Relaxed structures: amorphous Y0.5Zr0.5O1.5N0.17 on 4H-SiC

The learned potential PET-MAD made the insulator by melting and quenching. DFT then relaxed each cell, the stacks only partly.

A periodic stack with two interfaces, and hydrogen caps where the channel is cut (C120H24N7O61Si120Y17Zr17), relaxed in r2SCAN:
366
Lattice="9.2284 5.328 0 -9.2284 5.328 0 0 0 44.4579" pbc="T T T"
Si -1.481 2.649 0.024
Si -4.568 2.659 0
Si -6.174 5.32 -0.002
Si 3.089 5.315 0.022
Si 0.048 5.35 0.026
Si -4.607 7.91 0.003
Si 1.557 7.984 0.025
C 0.027 1.758 0.636
C -4.585 4.441 0.582
C -1.487 4.426 0.624
C 1.559 4.426 0.609
C 4.616 4.392 0.601
C -6.15 7.084 0.646
C -3.037 7.071 0.578
C 0.027 7.105 0.646
C 3.107 7.099 0.611
C 6.189 7.069 0.57
C 1.537 9.747 0.628
C -1.523 9.753 0.602
Si 0.005 1.771 2.518
Si -4.608 4.443 2.496
Si -1.53 4.438 2.517
Si 1.542 4.434 2.513
Si 4.615 4.429 2.502
Si -6.154 7.102 2.519
Si -3.069 7.096 2.495
Si 0.003 7.107 2.524
Si 3.082 7.104 2.515
Si 6.161 7.093 2.491
Si -1.537 9.767 2.496
Si 1.534 9.764 2.514
C -1.538 0.888 3.142
C 1.538 0.888 3.142
C -6.152 3.552 3.142
C -3.076 3.552 3.142
C 0 3.552 3.142
C 3.076 3.552 3.142
C 6.152 3.552 3.142
C -4.614 6.216 3.142
C -1.538 6.216 3.142
C 1.538 6.216 3.142
C 4.614 6.216 3.142
C 0 8.88 3.142
Si -1.538 0.888 5.036
Si 1.538 0.888 5.036
Si -6.152 3.552 5.036
Si -3.076 3.552 5.036
Si 0 3.552 5.036
Si 3.076 3.552 5.036
Si 6.152 3.552 5.036
Si -4.614 6.216 5.036
Si -1.538 6.216 5.036
Si 1.538 6.216 5.036
Si 4.614 6.216 5.036
Si 0 8.88 5.036
C -3.076 1.776 5.666
C 0 1.776 5.666
C 3.076 1.776 5.666
C -7.69 4.44 5.666
C -4.614 4.44 5.666
C -1.538 4.44 5.666
C 1.538 4.44 5.666
C 4.614 4.44 5.666
C 7.69 4.44 5.666
C -3.076 7.104 5.666
C 0 7.104 5.666
C 3.076 7.104 5.666
Si -3.076 1.776 7.554
Si 0 1.776 7.554
Si 3.076 1.776 7.554
Si -7.69 4.44 7.554
Si -4.614 4.44 7.554
Si -1.538 4.44 7.554
Si 1.538 4.44 7.554
Si 4.614 4.44 7.554
Si 7.69 4.44 7.554
Si -3.076 7.104 7.554
Si 0 7.104 7.554
Si 3.076 7.104 7.554
C 0 0 8.178
C -4.614 2.664 8.178
C -1.538 2.664 8.178
C 1.538 2.664 8.178
C 4.614 2.664 8.178
C -6.152 5.328 8.178
C -3.076 5.328 8.178
C 0 5.328 8.178
C 3.076 5.328 8.178
C 6.152 5.328 8.178
C -1.538 7.992 8.178
C 1.538 7.992 8.178
Si 0 0 10.071
Si -4.614 2.664 10.071
Si -1.538 2.664 10.071
Si 1.538 2.664 10.071
Si 4.614 2.664 10.071
Si -6.152 5.328 10.071
Si -3.076 5.328 10.071
Si 0 5.328 10.071
Si 3.076 5.328 10.071
Si 6.152 5.328 10.071
Si -1.538 7.992 10.071
Si 1.538 7.992 10.071
C -3.076 1.776 10.702
C 0 1.776 10.702
C 3.076 1.776 10.702
C -7.69 4.44 10.702
C -4.614 4.44 10.702
C -1.538 4.44 10.702
C 1.538 4.44 10.702
C 4.614 4.44 10.702
C 7.69 4.44 10.702
C -3.076 7.104 10.702
C 0 7.104 10.702
C 3.076 7.104 10.702
H -3.076 1.776 11.772
H 0 1.776 11.772
H 3.076 1.776 11.772
H -7.69 4.44 11.772
H -4.614 4.44 11.772
H -1.538 4.44 11.772
H 1.538 4.44 11.772
H 4.614 4.44 11.772
H 7.69 4.44 11.772
H -3.076 7.104 11.772
H 0 7.104 11.772
H 3.076 7.104 11.772
H -3.076 1.776 15.632
H 0 1.776 15.632
H 3.076 1.776 15.632
H -7.69 4.44 15.632
H -4.614 4.44 15.632
H -1.538 4.44 15.632
H 1.538 4.44 15.632
H 4.614 4.44 15.632
H 7.69 4.44 15.632
H -3.076 7.104 15.632
H 0 7.104 15.632
H 3.076 7.104 15.632
C -3.076 1.776 16.702
C 0 1.776 16.702
C 3.076 1.776 16.702
C -7.69 4.44 16.702
C -4.614 4.44 16.702
C -1.538 4.44 16.702
C 1.538 4.44 16.702
C 4.614 4.44 16.702
C 7.69 4.44 16.702
C -3.076 7.104 16.702
C 0 7.104 16.702
C 3.076 7.104 16.702
Si 0 0 17.333
Si -4.614 2.664 17.333
Si -1.538 2.664 17.333
Si 1.538 2.664 17.333
Si 4.614 2.664 17.333
Si -6.152 5.328 17.333
Si -3.076 5.328 17.333
Si 0 5.328 17.333
Si 3.076 5.328 17.333
Si 6.152 5.328 17.333
Si -1.538 7.992 17.333
Si 1.538 7.992 17.333
C 0 0 19.227
C -4.614 2.664 19.227
C -1.538 2.664 19.227
C 1.538 2.664 19.227
C 4.614 2.664 19.227
C -6.152 5.328 19.227
C -3.076 5.328 19.227
C 0 5.328 19.227
C 3.076 5.328 19.227
C 6.152 5.328 19.227
C -1.538 7.992 19.227
C 1.538 7.992 19.227
Si -3.076 1.776 19.85
Si 0 1.776 19.85
Si 3.076 1.776 19.85
Si -7.69 4.44 19.85
Si -4.614 4.44 19.85
Si -1.538 4.44 19.85
Si 1.538 4.44 19.85
Si 4.614 4.44 19.85
Si 7.69 4.44 19.85
Si -3.076 7.104 19.85
Si 0 7.104 19.85
Si 3.076 7.104 19.85
C -3.076 1.776 21.738
C 0 1.776 21.738
C 3.076 1.776 21.738
C -7.69 4.44 21.738
C -4.614 4.44 21.738
C -1.538 4.44 21.738
C 1.538 4.44 21.738
C 4.614 4.44 21.738
C 7.69 4.44 21.738
C -3.076 7.104 21.738
C 0 7.104 21.738
C 3.076 7.104 21.738
Si -1.538 0.888 22.369
Si 1.538 0.888 22.369
Si -6.152 3.552 22.369
Si -3.076 3.552 22.369
Si 0 3.552 22.369
Si 3.076 3.552 22.369
Si 6.152 3.552 22.369
Si -4.614 6.216 22.369
Si -1.538 6.216 22.369
Si 1.538 6.216 22.369
Si 4.614 6.216 22.369
Si 0 8.88 22.369
C -1.538 0.888 24.262
C 1.538 0.888 24.262
C -6.152 3.552 24.262
C -3.076 3.552 24.262
C 0 3.552 24.262
C 3.076 3.552 24.262
C 6.152 3.552 24.262
C -4.614 6.216 24.262
C -1.538 6.216 24.262
C 1.538 6.216 24.262
C 4.614 6.216 24.262
C 0 8.88 24.262
Si -3.082 1.779 24.876
Si -0.004 1.769 24.913
Si 3.061 1.774 24.896
Si -4.615 4.437 24.903
Si 1.537 4.444 24.928
Si 4.612 4.443 24.913
Si -1.545 4.454 24.887
Si -3.088 7.11 24.889
Si -0.003 7.112 24.902
Si 3.079 7.099 24.906
Si -1.535 9.767 24.876
Si 1.536 9.765 24.894
C -3.091 1.796 26.739
C -1.537 9.767 26.742
C -0.041 1.765 26.831
C 3.005 1.771 26.78
C -4.63 4.439 26.814
C -1.576 4.5 26.763
C 4.608 4.46 26.824
C -3.136 7.137 26.773
C -0.024 7.146 26.811
C 3.081 7.101 26.804
C 1.531 9.757 26.79
C 1.515 4.47 26.857
Si -1.587 2.725 27.338
Si 4.514 2.672 27.421
Si -6.176 5.318 27.387
Si -3.124 5.387 27.425
Si -0.059 5.38 27.435
Si 6.196 5.356 27.373
Si -1.606 8.02 27.372
Si 1.56 7.985 27.421
Si 4.626 7.978 27.432
Si -0.015 10.606 27.442
Si 1.472 2.683 27.491
Si 3.085 5.345 27.495
O -1.651 2.893 28.952
O 6.412 5.452 28.974
O -1.751 8.07 29.042
N 4.269 2.567 29.125
O -6.206 5.264 29.079
O -0.159 5.515 29.07
O -3.203 5.557 29.064
O 4.676 7.909 29.091
O 1.662 7.974 29.079
O 0.005 10.437 29.101
N 1.367 2.676 29.229
O 3.14 5.382 29.163
Zr 2.707 1.565 30.225
Y -0.629 1.565 30.266
Zr -3.389 7.602 30.283
Y 1.296 4.805 30.393
Y 0.024 8.356 30.372
Y 5.04 5.94 30.451
Y -5.862 3.498 30.579
Y -2.337 4.251 30.593
O -0.305 3.667 31.299
O -2.588 1.977 31.384
O 5.781 4.024 31.445
O -2.173 6.339 31.445
O 1.542 9.408 31.532
O -5.009 6.999 31.64
O 1.085 1.478 31.894
O 0.649 6.602 31.854
O -4.303 4.407 31.977
O 3.768 7.096 32.051
O -1.045 8.7 32.814
O 1.93 4.317 33.037
Zr -1.069 6.68 33.072
Zr 0.249 2.989 33.214
Y -3.489 2.646 33.297
Y -8.348 4.904 33.353
Zr -4.665 6.014 33.402
Y 2.204 6.499 33.424
O -1.583 3.954 33.519
Zr 6.147 4.038 33.461
O -0.605 1.098 34.02
O 5.772 5.871 33.98
O -2.819 6.592 34.173
O -6.476 5.711 34.267
N 4.581 3.088 34.449
O -4.266 4.37 34.706
O -0.251 6.045 34.812
O 1.564 8.417 34.755
O 0.895 3.027 35.159
Zr 2.689 3.779 35.221
O -2.105 9.414 35.405
Y -2.164 4.722 35.514
O 2.483 5.753 35.598
Zr 7.443 6.209 35.621
O -2.729 2.569 35.678
Y -6.078 4.196 35.899
Zr -3.646 8.313 36.321
Y 0.77 7.094 36.391
O -3.49 6.401 37.04
N 3.615 3.329 37.06
N -0.854 1.118 37.482
O 2.378 7.98 37.548
O -1.304 4.532 37.71
O -6.479 5.246 37.712
O 5.905 4.598 37.821
O -1.091 7.691 37.857
Y 3.933 5.103 38.429
Zr -2.151 6.154 38.637
Y 7.909 4.675 38.677
Y -5.633 7.016 38.662
Zr -0.991 2.709 38.783
Zr 2.165 9.219 39.176
O -3.83 6.393 39.748
O 3.806 3.57 39.935
O 0.218 9.209 40.119
O -1.144 1.03 40.2
O -2.375 3.546 40.159
O -6.988 6.034 40.216
O 0.272 3.223 40.324
N -5.531 3.54 40.343
O 1.648 6.984 40.254
O -1.063 6.156 40.438
O 4.562 6.037 40.477
Zr 0.801 1.315 41.441
Zr 0.013 7.641 41.398
Zr -1.051 4.402 41.539
Y -4.68 5.264 41.473
Y 6.374 6.923 41.484
Zr 3.18 7.275 41.457
Zr 4.426 4.19 41.78
O -2.839 5.139 42.75
N 6.04 5.105 42.655
O 0.039 0.078 42.803
O 1.506 2.604 42.801
O -4.528 2.663 42.8
O -1.384 2.716 42.799
O -6.284 5.363 42.849
O 3.091 5.352 42.8
O 0.075 5.46 42.829
O -4.66 7.794 42.807
O 1.582 7.905 42.807
O -1.342 7.984 42.806
Si 1.558 2.639 44.445
Si 6.162 5.245 44.356
Si -3.002 5.287 44.41
Si -1.5 7.988 44.432
Si 0.01 10.644 44.441
